Relaxed structures: Fm-3m Al(100) on Fd-3m Ti2C(100)

5 cells of Al(100) on 1 of Ti2C(100), with [031] along [011]; the film is strained by −3.2% and −3.2% in the plane and +3.7% along its normal. The learned potential PET-MAD placed the film on the substrate, for up to three pairs of terminations. DFT then relaxed up to 6 Å on each side of the interface, with the rest of the substrate held and the rest of the film rigid, and the same atoms of each slab alone.

The interface (Al30C12Ti24), relaxed in r2SCAN+rVV10:
66
Lattice="6.0895 0 0 0 6.0895 0 0 0 38.4" pbc="T T F"
C 1.515 0 7.471
C 4.572 6.088 7.473
Ti 3.043 1.426 7.624
Ti 3.044 4.661 7.622
Ti 6.089 1.419 7.703
Ti 0.002 4.67 7.696
Ti 4.506 0 9.683
C 3.044 1.513 9.683
Ti 1.597 3.045 9.693
Ti 4.488 3.047 9.692
C 3.044 4.576 9.682
Ti 1.582 6.088 9.684
Ti 0 1.595 11.842
Ti 3.044 1.598 11.771
C 1.52 3.044 11.796
C 4.57 3.044 11.794
Ti 0.001 4.496 11.841
Ti 3.045 4.496 11.773
C 0.001 1.52 13.934
Ti 1.443 3.046 13.891
Ti 4.649 3.047 13.892
C 0.001 4.573 13.935
Ti 1.446 0.001 13.989
Ti 4.643 0.002 13.977
Ti 0.002 1.463 16.025
Ti 0 4.63 16.027
C 1.519 0.003 16.101
C 4.565 0.003 16.068
Ti 3.039 1.454 16.099
Ti 3.04 4.644 16.099
Ti 1.627 0.003 18.204
Ti 4.487 0.008 18.151
C 3.039 1.562 18.182
C 3.039 4.534 18.183
Ti 4.503 3.048 18.279
Ti 1.615 3.053 18.419
Al 5.952 4.731 20.048
Al 5.992 1.345 20.064
Al 3.218 1.393 20.211
Al 3.25 4.717 20.214
Al 1.474 3.09 21.145
Al 4.524 0.101 22.415
Al 0.804 1.238 22.817
Al 5.68 3.82 22.786
Al 2.171 4.979 22.839
Al 3.341 2.448 22.856
Al 2.727 0.689 24.818
Al 5.151 1.876 24.799
Al 1.482 3.114 24.825
Al 3.909 4.358 24.819
Al 0.241 5.537 24.793
Al 4.529 0.069 26.878
Al 0.875 1.287 26.878
Al 3.311 2.505 26.878
Al 5.747 3.723 26.878
Al 2.093 4.941 26.878
Al 2.699 0.676 28.949
Al 5.135 1.894 28.949
Al 1.481 3.112 28.949
Al 3.917 4.33 28.949
Al 0.263 5.548 28.949
Al 4.526 0.066 31.026
Al 0.873 1.284 31.026
Al 3.308 2.502 31.026
Al 5.744 3.72 31.026
Al 2.09 4.938 31.026

The strained slab of Fm-3m Al(100) alone (Al30), relaxed in r2SCAN+rVV10:
30
Lattice="6.0895 0 0 0 6.0895 0 0 0 24" pbc="T T F"
Al 2.699 0.699 6.832
Al 5.135 1.917 6.832
Al 1.481 3.135 6.832
Al 3.917 4.353 6.832
Al 0.263 5.571 6.832
Al 4.526 0.09 8.914
Al 0.872 1.308 8.914
Al 3.308 2.526 8.914
Al 5.744 3.744 8.914
Al 2.09 4.962 8.914
Al 2.7 0.699 10.967
Al 5.135 1.917 10.967
Al 1.482 3.135 10.967
Al 3.917 4.353 10.967
Al 0.264 5.571 10.967
Al 4.528 0.09 13.028
Al 0.874 1.308 13.028
Al 3.31 2.526 13.028
Al 5.745 3.744 13.028
Al 2.092 4.962 13.028
Al 2.698 0.697 15.099
Al 5.133 1.915 15.099
Al 1.48 3.133 15.099
Al 3.916 4.351 15.099
Al 0.262 5.569 15.099
Al 4.525 0.087 17.176
Al 0.872 1.305 17.176
Al 3.307 2.523 17.176
Al 5.743 3.741 17.176
Al 2.089 4.959 17.176
